Relaxed surfaces of MnCu3S4 (P-43m)

Miller indices refer to the conventional cell with roughly a = 5.4 Å. A slab's termination, or an adsorbate's site, needn't be the most stable one. Unless it was free, the lattice is the bulk crystal's, which may come from another functional.

A (111) slab (24 Cu, 8 Mn and 32 S atoms), relaxed in r2SCAN with the first 32 atoms held:
64
Lattice="7.642 0 0 0 13.2253 0 0 0 25.1948" pbc="T T F"
Mn 0 4.405 10.259
Mn 3.821 11.017 10.259
S 0 2.352 10.986
S 1.779 5.429 10.984
S 5.862 5.429 10.984
S 3.821 8.965 10.986
S 2.042 12.042 10.984
S 5.6 12.042 10.984
S 3.821 2.201 11.199
S 0 8.813 11.199
Cu 1.91 3.301 11.818
Cu 5.731 3.301 11.818
Cu 0 6.607 11.818
Cu 1.91 9.913 11.818
Cu 5.731 9.913 11.818
Cu 3.821 13.22 11.818
Mn 3.821 2.197 13.377
Mn 0 8.81 13.377
S 3.821 0.144 14.104
S 2.042 3.221 14.102
S 5.6 3.221 14.102
S 0 6.757 14.104
S 1.779 9.834 14.102
S 5.862 9.834 14.102
S 3.821 6.605 14.318
S 0 13.218 14.318
Cu 1.91 1.093 14.936
Cu 5.731 1.093 14.936
Cu 3.821 4.399 14.936
Cu 1.91 7.706 14.936
Cu 5.731 7.706 14.936
Cu 0 11.012 14.936
Mn 3.821 6.604 7.25
Mn 0 13.217 7.25
S 1.783 1.015 7.862
S 5.859 1.015 7.862
S 3.821 4.542 7.853
S 2.038 7.627 7.862
S 5.604 7.627 7.862
S 0 11.155 7.853
S 0 4.404 8.092
S 3.821 11.016 8.092
Cu 0 2.189 8.677
Cu 1.924 5.504 8.684
Cu 5.718 5.504 8.684
Cu 3.821 8.802 8.677
Cu 1.897 12.116 8.684
Cu 5.745 12.116 8.684
Mn 3.821 6.6 16.535
Mn 0 13.213 16.535
S 1.79 1.024 17.216
S 5.852 1.024 17.216
S 3.821 4.538 17.223
S 2.031 7.637 17.216
S 5.611 7.637 17.216
S 0 11.151 17.223
Cu 0 2.354 17.609
Cu 1.768 5.419 17.609
Cu 5.874 5.419 17.609
Cu 3.821 8.966 17.609
Cu 2.053 12.031 17.609
Cu 5.589 12.031 17.609
S 0 4.394 18.355
S 3.821 11.007 18.355

A (100) slab (12 Cu, 4 Mn and 16 S atoms), relaxed in r2SCAN:
32
Lattice="7.642 0 0 0 7.642 0 0 0 25.0739" pbc="T T F"
Cu 0 0 7.437
S 1.808 0 8.617
S 5.834 0 8.617
S 2.027 3.821 8.585
S 5.615 3.821 8.585
Cu 1.867 1.955 9.84
Cu 5.775 1.955 9.84
Mn 3.821 3.821 9.757
Cu 1.867 5.687 9.84
Cu 5.775 5.687 9.84
Mn 0 0 9.96
S 3.821 2.049 11.045
S 3.821 5.593 11.045
S 0 1.798 11.161
S 0 5.844 11.161
Cu 3.821 3.821 12.485
Cu 0 0 12.589
S 2.023 3.821 13.913
S 5.619 3.821 13.913
S 1.771 0 14.028
S 5.87 0 14.028
Mn 3.821 3.821 15.114
Cu 1.866 1.954 15.234
Cu 5.776 1.954 15.234
Cu 1.866 5.687 15.234
Cu 5.776 5.687 15.234
Mn 0 0 15.316
S 0 1.794 16.488
S 3.821 2.013 16.457
S 3.821 5.629 16.457
S 0 5.848 16.488
Cu 3.821 3.821 17.637

A (211) slab (30 Cu, 10 Mn and 40 S atoms), relaxed in r2SCAN with the first 32 atoms held:
80
Lattice="12.083 0 0 2.4166 11.8266 0 0 0 24.2057" pbc="T T F"
S 4.105 1.06 10.373
Cu 12.083 2.469 10.449
S 1.854 3.811 10.374
Cu 9.666 5.426 10.449
S 11.355 6.973 10.373
Cu 7.25 8.382 10.449
S 9.104 9.724 10.374
Cu 4.833 11.339 10.449
S 7.978 1.587 11.551
Cu 3.625 2.963 11.552
Mn 9.666 2.963 11.552
S 3.145 7.5 11.551
Mn 4.833 8.876 11.552
Cu 10.875 8.876 11.552
S 5.396 4.406 11.704
S 12.646 10.319 11.704
S 11.355 2.047 12.578
S 9.104 4.798 12.58
S 6.521 7.96 12.578
S 4.27 10.712 12.58
Cu 9.666 0.5 12.655
Cu 7.25 3.457 12.655
Cu 4.833 6.413 12.655
Cu 2.417 9.37 12.655
S 3.145 2.575 13.757
Mn 4.833 3.95 13.757
Cu 10.875 3.95 13.757
S 10.395 8.488 13.757
Cu 6.042 9.864 13.757
Mn 12.083 9.864 13.757
S 12.646 5.394 13.909
S 7.813 11.307 13.909
S 12.796 5.509 7.104
S 7.962 11.423 7.104
Mn 7.212 0.951 7.251
S 2.971 2.418 7.251
Mn 2.378 6.865 7.251
S 10.22 8.331 7.251
Cu 1.284 1.052 7.351
Cu 8.533 6.965 7.351
S 8.947 0.06 8.146
S 6.679 2.83 8.146
S 4.114 5.973 8.146
S 1.846 8.743 8.146
Cu 4.832 1.465 8.204
Cu 2.406 4.434 8.201
Cu 12.081 7.378 8.204
Cu 9.656 10.348 8.201
Cu 8.449 1.967 9.32
Cu 3.616 7.88 9.32
S 0.686 0.565 9.373
Mn 2.431 1.987 9.385
S 7.936 6.479 9.373
Mn 9.681 7.901 9.385
S 10.223 3.412 9.494
S 5.39 9.326 9.494
S 6.524 3.048 14.787
S 4.298 5.783 14.799
S 13.774 8.961 14.787
S 11.548 11.697 14.799
Cu 4.808 1.472 14.865
Cu 2.398 4.431 14.875
Cu 12.057 7.385 14.865
Cu 9.648 10.344 14.875
Cu 6.283 5.123 15.621
Cu 13.533 11.036 15.621
S 10.365 3.505 15.922
S 5.531 9.419 15.922
Mn 12.058 4.911 15.992
Mn 7.225 10.825 15.992
Cu 12.19 2.353 16.567
Cu 9.569 5.52 16.552
Cu 7.357 8.266 16.567
Cu 4.736 11.434 16.552
S 4.14 0.802 16.919
S 1.618 3.922 16.932
S 11.39 6.715 16.919
S 8.868 9.835 16.932
S 0.304 0.246 17.041
S 7.554 6.16 17.041

A (311) slab (42 Cu, 14 Mn and 56 S atoms), relaxed in r2SCAN with the first 42 atoms held:
112
Lattice="13.2253 0 0 4.3938 14.6288 0 0 0 25.5728" pbc="T T F"
S 9.845 1.022 10.511
S 12.042 8.336 10.511
Mn 13.225 3.992 10.778
Mn 15.422 11.307 10.778
Cu 11.023 2.663 11.593
Cu 5.509 6.32 11.593
Cu 12.121 6.32 11.593
Cu 13.22 9.977 11.593
Cu 7.706 13.634 11.593
Cu 14.318 13.634 11.593
S 13.229 2.135 11.916
S 14.25 5.54 11.916
S 15.426 9.45 11.916
S 16.447 12.855 11.916
S 6.768 1.953 12.027
S 8.965 9.267 12.027
S 7.637 5.677 12.14
S 9.834 12.991 12.14
Mn 8.821 1.333 12.407
Mn 11.017 8.647 12.407
Cu 6.618 0.003 13.222
Cu 1.104 3.661 13.222
Cu 7.717 3.661 13.222
Cu 8.815 7.318 13.222
Cu 3.301 10.975 13.222
Cu 9.913 10.975 13.222
S 9.845 2.881 13.546
S 11.021 6.79 13.545
S 12.042 10.195 13.546
S 13.218 14.105 13.545
S 4.56 6.608 13.656
S 6.757 13.922 13.656
S 3.232 3.018 13.769
S 5.429 10.332 13.769
Mn 6.613 5.988 14.036
Mn 8.81 13.303 14.036
Cu 3.312 1.001 14.851
Cu 9.924 1.001 14.851
Cu 4.41 4.659 14.851
Cu 5.509 8.316 14.851
Cu 12.121 8.316 14.851
Cu 6.607 11.973 14.851
S 4.595 2.613 7.164
S 6.792 9.927 7.164
S 5.467 6.334 7.299
S 7.664 13.648 7.299
Mn 6.587 2.003 7.639
Mn 8.784 9.318 7.639
Cu 4.464 0.637 8.332
Cu 5.581 4.329 8.33
Cu 6.661 7.951 8.332
Cu 7.778 11.644 8.33
Cu 12.179 4.303 8.531
Cu 14.375 11.617 8.531
S 7.699 3.545 8.649
S 9.896 10.86 8.649
S 6.667 0.112 8.656
S 2.367 7.265 8.743
S 8.863 7.426 8.656
S 4.564 14.58 8.743
S 14.248 3.678 8.833
S 16.445 10.992 8.833
Mn 4.394 6.658 9.103
Mn 6.591 13.972 9.103
Cu 1.061 1.643 9.946
Cu 2.181 5.357 9.945
Cu 3.258 8.957 9.946
Cu 4.378 12.671 9.945
Cu 7.732 1.668 9.952
Cu 9.929 8.983 9.952
S 3.207 0.881 10.276
S 4.394 4.812 10.268
S 5.404 8.196 10.276
S 6.591 12.127 10.268
S 11.115 4.63 10.4
S 13.312 11.945 10.4
S 5.462 0.198 15.192
S 6.638 4.13 15.182
S 7.659 7.512 15.192
S 8.835 11.444 15.182
S 13.341 3.982 15.256
S 15.538 11.296 15.256
S 12.026 0.38 15.451
S 14.223 7.694 15.451
Mn 2.152 3.354 15.616
Mn 4.349 10.669 15.616
Cu 8.04 5.548 16.209
Cu 10.237 12.862 16.209
Cu 13.168 2.064 16.505
Cu 14.265 5.669 16.513
Cu 15.365 9.379 16.505
Cu 16.462 12.984 16.513
S 2.155 1.455 16.813
S 3.205 4.934 16.818
S 4.352 8.77 16.813
S 5.402 12.248 16.818
S 8.886 1.302 16.868
S 11.083 8.616 16.868
Mn 10.941 0.706 17.36
Mn 13.138 8.021 17.36
Cu 9.978 3.134 17.622
Cu 11.021 6.497 17.647
Cu 12.175 10.448 17.622
Cu 13.218 13.812 17.647
Cu 3.164 3.047 17.889
S 9.315 5.181 17.921
Cu 5.361 10.361 17.889
S 11.512 12.496 17.921
S 11.903 2.338 18.362
S 13.075 6.133 18.377
S 14.1 9.653 18.362
S 15.272 13.448 18.377

A (110) slab (36 Cu, 12 Mn and 48 S atoms, net moment 1.1 μB), relaxed in r2SCAN:
96
Lattice="7.642 0 0 0 21.5879 0 0 0 25.743" pbc="T T F"
Mn 0 21.513 7.134
S 1.761 1.167 7.174
S 5.881 1.167 7.174
Mn 0 5.786 7.278
S 1.771 7.002 7.348
S 5.871 7.002 7.348
Cu 0 2.426 7.726
Cu 0 8.312 7.718
S 0 10.449 8.092
S 0 16 8.082
S 0 20.157 8.82
S 0 4.257 8.878
Cu 1.954 5.487 9.034
Cu 5.688 5.487 9.034
Cu 1.865 21.446 9.039
Cu 5.777 21.446 9.039
S 3.821 14.892 9.135
S 3.821 4.184 9.161
S 3.821 9.495 9.216
Cu 1.783 15.937 9.238
Cu 5.859 15.937 9.238
S 3.821 20.257 9.159
Cu 1.802 10.525 9.309
Cu 5.84 10.525 9.309
S 2.046 1.189 10.918
S 5.596 1.189 10.918
Cu 3.821 2.648 10.889
Cu 3.821 13.44 10.918
Mn 3.821 16.151 10.92
S 2.028 17.368 10.942
S 5.614 17.368 10.942
Cu 3.821 18.822 10.935
Mn 3.821 21.528 10.919
Mn 3.821 5.362 11
S 2.052 6.617 11.044
S 5.59 6.617 11.044
Cu 3.821 8.063 11.041
Mn 3.821 10.78 10.978
S 2.019 11.995 10.987
S 5.623 11.995 10.987
S 3.821 4.036 12.728
S 3.821 14.872 12.705
S 3.821 20.272 12.711
S 3.821 9.531 12.786
Cu 1.9 16.091 12.845
Cu 5.742 16.091 12.845
Cu 1.92 21.546 12.838
Cu 5.722 21.546 12.838
Cu 1.921 5.297 12.898
Cu 5.721 5.297 12.898
Cu 1.901 10.752 12.905
Cu 5.741 10.752 12.905
S 0 4.078 13.038
S 0 9.478 13.031
S 0 14.83 13.015
S 0 20.324 12.957
Mn 0 16.156 14.743
S 1.769 17.411 14.699
S 5.873 17.411 14.699
Cu 0 18.857 14.702
S 1.802 1.201 14.756
S 5.84 1.201 14.756
Cu 0 2.646 14.825
Mn 0 5.357 14.823
S 1.793 6.574 14.801
S 5.849 6.574 14.801
Cu 0 8.028 14.808
Mn 0 10.734 14.824
S 1.775 11.983 14.825
S 5.867 11.983 14.825
Mn 0 21.574 14.765
Cu 0 13.442 14.854
Cu 2.019 21.319 16.434
Cu 5.623 21.319 16.434
Cu 2.038 5.143 16.505
Cu 5.604 5.143 16.505
S 0 20.289 16.527
S 0 4.098 16.608
S 0 9.463 16.584
S 0 14.978 16.582
Cu 1.956 10.652 16.704
Cu 5.686 10.652 16.704
Cu 1.867 16.281 16.709
Cu 5.775 16.281 16.709
S 3.821 9.363 16.923
S 3.821 15.051 16.865
S 3.821 5.206 17.66
S 3.821 21.243 17.651
Cu 3.821 13.22 18.017
Cu 3.821 19.106 18.025
S 2.05 17.796 18.395
S 5.592 17.796 18.395
Mn 3.821 16.58 18.465
Mn 3.821 10.719 18.609
S 2.06 11.961 18.569
S 5.582 11.961 18.569
